Relaxed structures: Fm-3m Cu(111) on P-6m2 WC(10-11)

12 cells of Cu(111) on 6 of WC(10-11), with [01-1] along [10-1-2]; the film is strained by +0.1% and −0.3% in the plane and +0.1% along its normal. The learned potential PET-MAD placed the film on the substrate, for up to three pairs of terminations. DFT then relaxed up to 6 Å on each side of the interface, with the rest of the substrate held and the rest of the film rigid, and the same atoms of each slab alone.

The interface (42 C, 72 Cu and 42 W atoms), relaxed in r2SCAN+rVV10:
156
Lattice="0 7.5774 0 -8.7147 0 0 0 0 38.4" pbc="T T F"
C -5.812 2.945 7.216
C -2.908 2.945 7.216
C -0.003 2.945 7.216
C -7.265 6.734 7.216
C -4.36 6.734 7.216
C -1.455 6.734 7.216
W -7.26 1.397 7.502
W -4.355 1.397 7.502
W -1.45 1.397 7.502
W -8.713 5.185 7.502
W -5.808 5.185 7.502
W -2.903 5.185 7.502
C -5.81 0.858 9.058
C -2.905 0.858 9.058
C -0.001 0.858 9.058
C -7.263 4.646 9.058
C -4.358 4.646 9.058
C -1.453 4.646 9.058
W -5.811 3.023 9.351
W -2.906 3.023 9.351
W -0.001 3.023 9.351
W -7.263 6.812 9.351
W -4.358 6.812 9.351
W -1.453 6.812 9.351
C -7.264 2.512 10.954
C -4.359 2.512 10.954
C -1.454 2.512 10.954
C -5.811 6.301 10.954
C -2.906 6.301 10.954
C -0.001 6.301 10.954
W -5.81 0.901 11.258
W -2.905 0.901 11.258
W 0 0.901 11.258
W -7.262 4.69 11.258
W -4.357 4.69 11.258
W -1.452 4.69 11.258
C -7.262 0.393 12.837
C -4.357 0.393 12.837
C -1.452 0.393 12.837
C -5.81 4.182 12.837
C -2.905 4.182 12.837
C 0 4.182 12.837
W -7.262 2.566 13.15
W -4.357 2.566 13.15
W -1.452 2.566 13.15
W -5.81 6.355 13.15
W -2.905 6.355 13.15
W 0 6.355 13.15
C -5.811 2.057 14.721
C -2.904 2.062 14.731
C -0.002 2.062 14.723
C -7.262 5.846 14.721
C -4.356 5.85 14.723
C -1.454 5.85 14.73
W -7.263 0.445 15.021
W -4.356 0.449 15.027
W -1.454 0.449 15.028
W -5.809 4.234 15.021
W -2.904 4.237 15.028
W -0.002 4.237 15.027
C -7.26 3.728 16.6
C -4.355 3.735 16.599
C -1.455 3.742 16.62
C -5.812 7.517 16.601
C -2.903 7.531 16.62
C -0.004 7.525 16.598
W -5.813 2.105 16.911
W -2.907 2.112 16.933
W -0.001 2.117 16.918
W -7.26 5.894 16.909
W -4.357 5.905 16.919
W -1.452 5.901 16.932
C -7.266 1.599 18.43
C -5.806 5.389 18.426
C -4.392 1.601 18.499
C -1.436 1.635 18.485
C -8.682 5.391 18.497
C -2.921 5.421 18.483
W -0.004 0 18.73
W -4.355 3.786 18.731
W -2.874 0.006 18.77
W -7.228 3.787 18.753
W -1.482 3.795 18.768
W -5.845 7.574 18.754
Cu -1.113 1.816 20.61
Cu -5.359 1.996 20.613
Cu -3.224 5.595 20.6
Cu -7.699 5.786 20.604
Cu -7.487 0.646 20.926
Cu -5.578 4.43 20.923
Cu -3.154 3.157 20.988
Cu -1.192 6.961 20.99
Cu -7.702 3.105 21.107
Cu -5.339 6.875 21.103
Cu -3.35 0.637 21.159
Cu -0.991 4.43 21.153
Cu -3.99 4.45 22.922
Cu -8.336 6.923 22.938
Cu -1.801 0.645 23.036
Cu -6.125 0.658 22.99
Cu -8.366 1.838 23.024
Cu -6.146 3.133 22.99
Cu -1.785 3.124 23.044
Cu -6.192 5.666 23.023
Cu -1.823 5.687 23.041
Cu -3.991 1.938 23.056
Cu -8.299 4.432 23.085
Cu -3.963 6.911 23.096
Cu -6.86 6.949 25.045
Cu -4.681 0.63 25.083
Cu -0.316 0.608 25.07
Cu -6.855 1.889 25.055
Cu -2.495 1.889 25.088
Cu -0.319 3.147 25.079
Cu -4.68 3.172 25.061
Cu -6.845 4.405 25.086
Cu -2.512 4.409 25.065
Cu -4.682 5.666 25.073
Cu -0.314 5.684 25.066
Cu -2.493 6.943 25.093
Cu -7.581 0.623 27.12
Cu -3.224 0.623 27.12
Cu -5.402 1.886 27.12
Cu -1.045 1.886 27.12
Cu -7.581 3.149 27.12
Cu -3.224 3.149 27.12
Cu -5.402 4.412 27.12
Cu -1.045 4.412 27.12
Cu -7.581 5.675 27.12
Cu -3.224 5.675 27.12
Cu -5.402 6.937 27.12
Cu -1.045 6.937 27.12
Cu -6.129 0.616 29.154
Cu -1.772 0.616 29.154
Cu -8.308 1.879 29.154
Cu -3.951 1.879 29.154
Cu -6.129 3.142 29.154
Cu -1.772 3.142 29.154
Cu -8.308 4.405 29.154
Cu -3.951 4.405 29.154
Cu -6.129 5.668 29.154
Cu -1.772 5.668 29.154
Cu -8.308 6.931 29.154
Cu -3.951 6.931 29.154
Cu -4.673 0.617 31.183
Cu -0.316 0.617 31.183
Cu -6.852 1.88 31.183
Cu -2.495 1.88 31.183
Cu -4.673 3.143 31.183
Cu -0.316 3.143 31.183
Cu -6.852 4.406 31.183
Cu -2.495 4.406 31.183
Cu -4.673 5.668 31.183
Cu -0.316 5.668 31.183
Cu -6.852 6.931 31.183
Cu -2.495 6.931 31.183

The slab of P-6m2 WC(10-11) alone (42 C and 42 W atoms), relaxed in r2SCAN+rVV10:
84
Lattice="0 7.5774 0 -8.7147 0 0 0 0 25.6" pbc="T T F"
C -5.812 2.945 7.054
C -2.908 2.945 7.054
C -0.003 2.945 7.054
C -7.265 6.734 7.054
C -4.36 6.734 7.054
C -1.455 6.734 7.054
W -7.26 1.397 7.34
W -4.355 1.397 7.34
W -1.45 1.397 7.34
W -8.713 5.185 7.34
W -5.808 5.185 7.34
W -2.903 5.185 7.34
C -5.81 0.858 8.897
C -2.905 0.858 8.897
C -0.001 0.858 8.897
C -7.263 4.646 8.897
C -4.358 4.646 8.897
C -1.453 4.646 8.897
W -5.811 3.023 9.189
W -2.906 3.023 9.189
W -0.001 3.023 9.189
W -7.263 6.812 9.189
W -4.358 6.812 9.189
W -1.453 6.812 9.189
C -7.264 2.512 10.792
C -4.359 2.512 10.792
C -1.454 2.512 10.792
C -5.811 6.301 10.792
C -2.906 6.301 10.792
C -0.001 6.301 10.792
W -5.81 0.901 11.096
W -2.905 0.901 11.096
W 0 0.901 11.096
W -7.262 4.69 11.096
W -4.357 4.69 11.096
W -1.452 4.69 11.096
C -7.262 0.393 12.675
C -4.357 0.393 12.675
C -1.452 0.393 12.675
C -5.81 4.182 12.675
C -2.905 4.182 12.675
C 0 4.182 12.675
W -7.262 2.566 12.989
W -4.357 2.566 12.989
W -1.452 2.566 12.989
W -5.81 6.355 12.989
W -2.905 6.355 12.989
W 0 6.355 12.989
C -5.81 2.058 14.561
C -2.905 2.058 14.561
C 0 2.058 14.561
C -7.262 5.846 14.561
C -4.357 5.846 14.561
C -1.452 5.846 14.561
W -7.262 0.446 14.867
W -4.357 0.445 14.867
W -1.452 0.445 14.867
W -5.81 4.234 14.867
W -2.905 4.234 14.867
W 0 4.234 14.867
C -7.262 3.731 16.465
C -4.357 3.731 16.465
C -1.452 3.731 16.465
C -5.81 7.52 16.465
C -2.905 7.52 16.465
C 0 7.52 16.465
W -5.81 2.108 16.744
W -2.905 2.108 16.744
W 0 2.108 16.744
W -7.262 5.897 16.744
W -4.357 5.897 16.744
W -1.452 5.897 16.744
C -7.262 1.61 18.316
C -4.357 1.61 18.315
C -1.452 1.61 18.316
C -5.81 5.399 18.316
C -2.905 5.399 18.316
C 0 5.399 18.316
W -5.81 0.006 18.558
W -2.905 0.006 18.557
W 0 0.006 18.557
W -7.262 3.795 18.557
W -4.357 3.795 18.558
W -1.452 3.795 18.558

The strained slab of Fm-3m Cu(111) alone (72 Cu atoms), relaxed in r2SCAN+rVV10:
72
Lattice="0 7.5774 0 -8.7147 0 0 0 0 24" pbc="T T F"
Cu -7.62 0.616 6.893
Cu -3.262 0.616 6.893
Cu -5.441 1.879 6.893
Cu -1.084 1.879 6.893
Cu -7.62 3.142 6.893
Cu -3.262 3.142 6.893
Cu -5.441 4.404 6.893
Cu -1.084 4.405 6.893
Cu -7.62 5.667 6.893
Cu -3.262 5.667 6.893
Cu -5.441 6.93 6.893
Cu -1.084 6.93 6.893
Cu -6.154 0.616 8.924
Cu -1.797 0.616 8.924
Cu -8.333 1.879 8.924
Cu -3.975 1.879 8.924
Cu -6.154 3.142 8.924
Cu -1.797 3.142 8.924
Cu -8.332 4.405 8.924
Cu -3.975 4.404 8.924
Cu -6.154 5.667 8.924
Cu -1.797 5.667 8.924
Cu -8.333 6.93 8.924
Cu -3.975 6.93 8.924
Cu -4.663 0.616 10.975
Cu -0.306 0.616 10.975
Cu -6.842 1.879 10.974
Cu -2.485 1.879 10.974
Cu -4.663 3.142 10.975
Cu -0.306 3.141 10.974
Cu -6.842 4.405 10.974
Cu -2.485 4.404 10.974
Cu -4.663 5.667 10.975
Cu -0.306 5.667 10.975
Cu -6.842 6.93 10.974
Cu -2.485 6.93 10.975
Cu -7.591 0.615 13.018
Cu -3.233 0.615 13.018
Cu -5.412 1.878 13.018
Cu -1.055 1.878 13.018
Cu -7.591 3.141 13.018
Cu -3.233 3.141 13.018
Cu -5.412 4.404 13.018
Cu -1.055 4.404 13.018
Cu -7.591 5.667 13.018
Cu -3.233 5.667 13.018
Cu -5.412 6.93 13.018
Cu -1.055 6.93 13.018
Cu -6.139 0.609 15.051
Cu -1.782 0.609 15.051
Cu -8.318 1.872 15.051
Cu -3.961 1.872 15.051
Cu -6.139 3.135 15.051
Cu -1.782 3.135 15.051
Cu -8.318 4.397 15.051
Cu -3.961 4.397 15.051
Cu -6.139 5.66 15.051
Cu -1.782 5.66 15.051
Cu -8.318 6.923 15.051
Cu -3.961 6.923 15.051
Cu -4.684 0.609 17.081
Cu -0.326 0.609 17.081
Cu -6.862 1.872 17.081
Cu -2.505 1.872 17.081
Cu -4.684 3.135 17.081
Cu -0.326 3.135 17.081
Cu -6.862 4.398 17.081
Cu -2.505 4.398 17.081
Cu -4.684 5.661 17.081
Cu -0.326 5.661 17.081
Cu -6.862 6.924 17.081
Cu -2.505 6.924 17.081
